Relaxed crystal structures

MgMnTc2O6 (R3), relaxed in r2SCAN+U:
{"group": "R3", "cell": {"a": 5.157, "c": 14.337}, "sites": [["Mn", "3a", 0, 0, 0.361], ["Mg", "3a", 0, 0, 0.6444], ["Tc", "3a", 0, 0, 0.1564], ["Tc", "3a", 0, 0, 0.8458], ["O", "9b", 0.313, 0.0036, 0.2457], ["O", "9b", 0.6877, 0.9783, 0.7521]]}

LiMnOsTcO6 (C2), relaxed in r2SCAN+U:
{"group": "C2", "cell": {"a": 5.046, "b": 8.277, "c": 4.968, "beta": 91.71}, "sites": [["Li", "2a", 0, 0, 0], ["Mn", "2a", 0, 0.3264, 0], ["Os", "2b", 0, 0.6722, 0.5], ["Tc", "2b", 0, 0.968, 0.5], ["O", "4c", 0.1531, 0.8216, 0.237], ["O", "4c", 0.1697, 0.1469, 0.277], ["O", "4c", 0.1721, 0.4989, 0.2779]]}

NaMnFeO3 (P1), relaxed in r2SCAN+U:
{"group": "P1", "cell": {"a": 5.232, "b": 5.845, "c": 10.502, "alpha": 89.46, "beta": 89.85, "gamma": 88.76}, "sites": [["Na", "1a", 0, 0, 0], ["Na", "1a", 0.0042, 0.496, 0.5042], ["Na", "1a", 0.4935, 0.667, 0.9974], ["Na", "1a", 0.5053, 0.1547, 0.4961], ["Mn", "1a", 0.4818, 0.6511, 0.3301], ["Mn", "1a", 0.4903, 0.1593, 0.1686], ["Mn", "1a", 0.9811, 0.4856, 0.1641], ["Mn", "1a", 0.998, 0.9813, 0.3346], ["Fe", "1a", 0.4849, 0.1773, 0.833], ["Fe", "1a", 0.4923, 0.6795, 0.6612], ["Fe", "1a", 0.9781, 0.5001, 0.8314], ["Fe", "1a", 0.9865, 0.9972, 0.6704], ["O", "1a", 0.0496, 0.6099, 0.9879], ["O", "1a", 0.0548, 0.1034, 0.5114], ["O", "1a", 0.0991, 0.6886, 0.6983], ["O", "1a", 0.1047, 0.1619, 0.1835], ["O", "1a", 0.1164, 0.1908, 0.8024], ["O", "1a", 0.1231, 0.6495, 0.3167], ["O", "1a", 0.5373, 0.5486, 0.5008], ["O", "1a", 0.5527, 0.0539, 0.9884], ["O", "1a", 0.5928, 0.4968, 0.1823], ["O", "1a", 0.615, 0.475, 0.8118], ["O", "1a", 0.6183, 0.9577, 0.316], ["O", "1a", 0.6198, 0.9896, 0.6981]]}

MnFeSc2O6 (P321), relaxed in r2SCAN+U:
{"group": "P321", "cell": {"a": 5.796, "c": 11.423}, "sites": [["Sc", "2c", 0, 0, 0.2438], ["Sc", "2d", "1/3", "2/3", 0.2698], ["Sc", "2d", "1/3", "2/3", 0.7755], ["Mn", "3e", 0.3339, 0, 0], ["Fe", "3f", 0.668, 0, 0.5], ["O", "6g", 0.3165, 0.966, 0.1646], ["O", "6g", 0.6534, 0.9704, 0.671], ["O", "1a", 0, 0, 0], ["O", "1b", 0, 0, 0.5], ["O", "2d", "1/3", "2/3", 0.9696], ["O", "2d", "1/3", "2/3", 0.4738]]}
